Relaxed structures: I4/mmm In(101) on Fm-3m Cu(111)

4 cells of In(101) on 7 of Cu(111), with [1-1-1] along [2-31]; the film is strained by +1.0% and +0.3% in the plane and −0.9% along its normal. The learned potential PET-MAD placed the film on the substrate, for up to three pairs of terminations. DFT then relaxed up to 6 Å on each side of the interface, with the rest of the substrate held and the rest of the film rigid, and the same atoms of each slab alone.

The interface (Cu42In20), relaxed in r2SCAN+rVV10:
62
Lattice="-1.262 6.5574 0 -5.0479 -4.3716 0 0 0 36" pbc="T T F"
Cu -5.047 -1.462 6.527
Cu -2.523 -1.462 6.527
Cu -3.785 0.724 6.527
Cu -1.261 0.724 6.527
Cu -5.047 2.91 6.527
Cu -2.523 2.91 6.527
Cu -1.261 5.095 6.527
Cu -5.048 -2.92 8.555
Cu -3.786 -0.734 8.555
Cu -1.262 -0.734 8.555
Cu -5.048 1.452 8.555
Cu -2.524 1.452 8.555
Cu -3.786 3.638 8.555
Cu -1.262 3.638 8.555
Cu -3.781 -2.184 10.587
Cu -5.043 0.002 10.587
Cu -2.519 0.002 10.587
Cu -6.305 2.188 10.587
Cu -3.781 2.188 10.587
Cu -1.257 2.188 10.587
Cu -2.519 4.374 10.587
Cu -5.042 -1.453 12.646
Cu -2.525 -1.45 12.637
Cu -3.784 0.734 12.646
Cu -1.259 0.731 12.631
Cu -5.048 2.911 12.636
Cu -2.513 2.917 12.635
Cu -1.26 5.1 12.645
Cu -5.039 -2.929 14.683
Cu -3.777 -0.721 14.711
Cu -1.252 -0.727 14.683
Cu -5.044 1.437 14.708
Cu -2.498 1.448 14.681
Cu -3.773 3.635 14.651
Cu -1.236 3.634 14.71
Cu -3.772 -2.217 16.68
Cu -3.738 2.191 16.672
Cu -2.529 4.388 16.682
Cu -2.51 -0.005 16.774
Cu -6.279 2.178 16.765
Cu -1.243 2.19 16.767
Cu -5.027 -0.005 16.862
In -3.583 -1.281 19.084
In -1.206 0.723 19.081
In -4.593 1.862 19.083
In -1.772 3.78 19.078
In -3.74 3.708 21.637
In -5.527 -1.791 21.683
In -3.107 0.534 21.69
In -1.285 5.808 21.693
In -4.377 -3.07 24.39
In -1.853 -0.884 24.39
In -5.008 0.209 24.39
In -2.484 2.394 24.39
In -3.759 -1.239 26.99
In -1.235 0.946 26.99
In -4.39 2.039 26.99
In -1.866 4.225 26.99
In -3.136 0.6 29.68
In -0.613 2.785 29.68
In -3.767 3.878 29.68
In -1.244 6.064 29.68

The strained slab of I4/mmm In(101) alone (In20), relaxed in r2SCAN+rVV10:
20
Lattice="-1.262 6.5574 0 -5.0479 -4.3716 0 0 0 24" pbc="T T F"
In -3.701 -1.371 6.731
In -1.178 0.817 6.727
In -4.328 1.91 6.73
In -1.806 4.099 6.729
In -3.079 0.435 9.383
In -0.555 2.614 9.381
In -3.709 3.715 9.381
In -1.185 5.895 9.382
In -4.34 -3.198 11.987
In -1.816 -1.012 11.987
In -4.971 0.081 11.987
In -2.447 2.267 11.987
In -3.722 -1.367 14.586
In -1.198 0.819 14.586
In -4.353 1.912 14.586
In -1.829 4.098 14.586
In -3.1 0.472 17.276
In -0.576 2.658 17.276
In -3.731 3.751 17.276
In -1.207 5.936 17.276
